Relaxed point defects in Zn2Ti3O8 (P4332)

Each is one defect in a periodic cell, named by the atoms that it adds and removes. Nearby atoms may have rearranged, and its site needn't be the most stable one. Unless it was free, the lattice is the bulk crystal's, which may come from another functional.

One O vacancy (O63Ti24Zn16, charge +1, atomic moments summing to 0.6 μB), loosely relaxed in r2SCAN:
103
Lattice="8.3751 8.3751 0 8.3751 0 -8.3751 0 8.3751 -8.3751" pbc="T T T"
Zn 14.556 14.697 -14.704
Zn 10.517 10.518 -14.607
Ti 7.418 9.425 -13.715
O 13.382 13.411 -13.743
Ti 13.846 11.589 -13.621
O 7.182 7.459 -13.474
O 9.278 9.561 -13.468
Ti 11.505 13.846 -13.539
Zn 8.446 12.505 -12.502
O 7.466 9.28 -11.655
O 11.366 9.594 -11.679
O 13.411 11.385 -11.744
O 11.384 13.383 -11.715
Ti 7.321 7.219 -11.628
Ti 9.511 9.316 -11.525
O 7.437 5.372 -11.39
O 5.361 7.436 -11.379
O 9.283 7.47 -11.407
O 9.572 11.384 -11.338
Ti 11.588 11.505 -11.281
Zn 14.697 10.422 -10.572
Zn 6.33 10.411 -10.522
Zn 10.41 6.229 -10.421
Zn 10.42 14.555 -10.431
O 7.46 3.278 -9.571
O 7.178 7.177 -9.574
O 9.298 9.554 -9.556
Ti 5.123 7.321 -9.531
Ti 13.515 7.339 -9.536
O 11.387 11.615 -9.486
O 7.444 11.651 -9.511
Ti 7.22 5.124 -9.43
Ti 7.216 13.515 -9.412
Ti 9.423 3.035 -9.333
O 9.28 5.097 -9.285
O 5.371 5.36 -9.314
O 3.276 7.181 -9.292
O 11.65 7.24 -9.306
O 5.343 9.284 -9.283
O 13.734 9.299 -9.297
Ti 9.362 11.393 -9.274
O 9.274 13.457 -9.269
Zn 8.305 8.305 -8.445
Zn 12.504 4.25 -8.304
Zn 4.156 4.265 -8.271
O 9.565 3.284 -7.475
O 7.471 5.344 -7.468
O 9.555 7.195 -7.452
O 5.095 7.467 -7.471
O 13.457 7.483 -7.476
O 7.455 13.735 -7.452
O 1.186 7.196 -7.443
Ti 11.394 7.48 -7.391
Ti 5.224 9.51 -7.439
Ti 13.624 9.538 -7.446
O 9.511 11.653 -7.442
Ti 3.035 7.419 -7.328
O 7.197 0.934 -7.19
O 5.141 3.006 -7.184
Ti 9.316 5.227 -7.241
O 2.995 5.381 -7.179
O 11.383 5.414 -7.179
O 3.282 9.278 -7.188
O 7.193 9.299 -7.195
O 11.653 9.311 -7.238
O 5.072 11.365 -7.158
Ti 9.306 13.622 -7.21
Zn 6.229 6.33 -6.342
Zn 10.536 10.538 -6.217
O 5.382 1.198 -5.38
O 1.191 5.142 -5.367
O 9.594 5.072 -5.386
O 3.269 7.196 -5.369
O 11.617 7.265 -5.362
Ti 7.48 9.359 -5.358
O 5.413 9.574 -5.369
O 5.104 5.102 -5.349
Ti 5.348 3.257 -5.228
O 7.195 3.007 -5.106
O 3.291 3.29 -5.087
Ti 3.148 5.35 -5.121
O 7.238 7.445 -5.101
O 9.311 9.515 -5.099
O 7.264 11.389 -5.137
Zn 4.267 0.105 -4.219
Zn 4.25 8.448 -4.248
Zn 0.103 4.156 -4.11
O 5.101 3.027 -3.273
O 3.028 5.104 -3.275
O 7.482 9.276 -3.294
O 3.007 1.192 -3.235
Ti 7.339 7.218 -3.235
Ti 9.539 9.307 -3.13
O 1.199 2.997 -2.995
Ti 3.256 3.149 -3.027
O 7.454 5.372 -2.995
O 5.381 7.453 -3.007
O 9.299 7.455 -3.018
O 0.934 1.186 -1.18
O 3.007 3.272 -1.182
O 7.187 7.187 -1.19
O 5.369 5.381 -0.924
Zn 8.319 8.319 -0.056
